Relaxed surfaces of MgTe2Cs2 (P42/mcm)

Miller indices refer to the conventional cell with roughly a = 7.9 Å, c = 7.2 Å. A slab's termination, or an adsorbate's site, needn't be the most stable one. Unless it was free, the lattice is the bulk crystal's, which may come from another functional.

A (100) slab (8 Cs, 4 Mg and 8 Te atoms), relaxed in r2SCAN+rVV10:
20
Lattice="7.3106 0 0 0 7.7381 0 0 0 28.8224" pbc="T T F"
Cs 3.655 2.473 8.258
Cs 0 5.265 8.258
Te 0 1.48 8.983
Te 3.655 6.259 8.983
Mg 1.828 0 10.521
Mg 5.483 0 10.521
Te 3.655 1.535 12.055
Te 0 6.203 12.055
Cs 0 2.334 12.895
Cs 3.655 5.404 12.895
Cs 3.655 2.334 15.927
Cs 0 5.404 15.927
Te 0 1.535 16.767
Te 3.655 6.203 16.767
Mg 1.828 0 18.301
Mg 5.483 0 18.301
Te 3.655 1.48 19.839
Te 0 6.259 19.839
Cs 0 2.473 20.564
Cs 3.655 5.265 20.564

A (210) slab (12 Cs, 6 Mg and 12 Te atoms), relaxed in r2SCAN+rVV10:
30
Lattice="7.3106 0 0 0 17.3029 0 0 0 29.6126" pbc="T T F"
Cs 3.655 14.863 8.232
Te 0 14.458 9.345
Cs 0 10.592 10.384
Te 3.655 11.763 10.629
Mg 1.833 13.782 11.361
Mg 5.478 13.782 11.361
Cs 3.655 8.078 11.673
Te 3.655 15.841 12.006
Cs 0 16.878 12.481
Te 0 7.558 12.758
Te 0 13.112 13.424
Cs 0 3.784 13.86
Te 3.655 4.882 14.104
Cs 3.655 12.776 14.599
Mg 1.843 6.921 14.806
Mg 5.467 6.921 14.806
Cs 3.655 1.066 15.014
Te 3.655 8.96 15.509
Cs 0 10.059 15.753
Te 0 0.73 16.189
Te 0 6.284 16.855
Cs 0 14.267 17.132
Te 3.655 15.305 17.606
Cs 3.655 5.765 17.94
Mg 1.833 0.061 18.252
Mg 5.478 0.061 18.252
Te 3.655 2.079 18.984
Cs 0 3.251 19.229
Te 0 16.687 20.268
Cs 3.655 16.282 21.381

A (110) slab (12 Cs, 6 Mg and 12 Te atoms), relaxed in r2SCAN+rVV10:
30
Lattice="7.3106 0 0 0 10.9433 0 0 0 33.9762" pbc="T T F"
Cs 3.655 0 8.197
Te 0 0 9.386
Mg 1.831 0 11.506
Mg 5.48 0 11.506
Te 3.655 2.154 11.474
Te 3.655 8.789 11.474
Cs 0 3.281 11.653
Cs 0 7.662 11.653
Cs 3.655 5.472 13.572
Te 0 0 13.691
Cs 3.655 0 14.829
Te 0 5.472 14.847
Cs 0 2.146 16.988
Te 3.655 3.313 16.988
Mg 1.848 5.472 16.988
Mg 5.462 5.472 16.988
Te 3.655 7.63 16.988
Cs 0 8.797 16.988
Cs 3.655 0 19.147
Te 0 5.472 19.129
Te 0 0 20.285
Cs 3.655 5.472 20.404
Cs 0 3.281 22.323
Cs 0 7.662 22.323
Mg 1.831 0 22.47
Mg 5.48 0 22.47
Te 3.655 2.154 22.502
Te 3.655 8.789 22.502
Te 0 0 24.591
Cs 3.655 0 25.78

A (100) slab (12 Cs, 6 Mg and 12 Te atoms), relaxed in r2SCAN+rVV10 with the first 10 atoms held:
30
Lattice="7.3106 0 0 0 7.7381 0 0 0 36.5605" pbc="T T F"
Cs 3.655 2.352 15.928
Cs 0 5.386 15.928
Te 0 1.522 16.758
Te 3.655 6.216 16.758
Mg 1.828 0 18.28
Mg 5.483 0 18.28
Te 3.655 1.522 19.802
Te 0 6.216 19.802
Cs 0 2.352 20.632
Cs 3.655 5.386 20.632
Cs 3.655 2.473 8.258
Cs 0 5.265 8.258
Te 0 1.48 8.983
Te 3.655 6.259 8.983
Mg 1.828 0 10.521
Mg 5.483 0 10.521
Te 3.655 1.535 12.055
Te 0 6.203 12.055
Cs 0 2.334 12.895
Cs 3.655 5.404 12.895
Cs 3.655 2.334 23.665
Cs 0 5.404 23.665
Te 0 1.535 24.505
Te 3.655 6.203 24.505
Mg 1.828 0 26.039
Mg 5.483 0 26.039
Te 3.655 1.48 27.578
Te 0 6.259 27.578
Cs 0 2.473 28.302
Cs 3.655 5.265 28.302
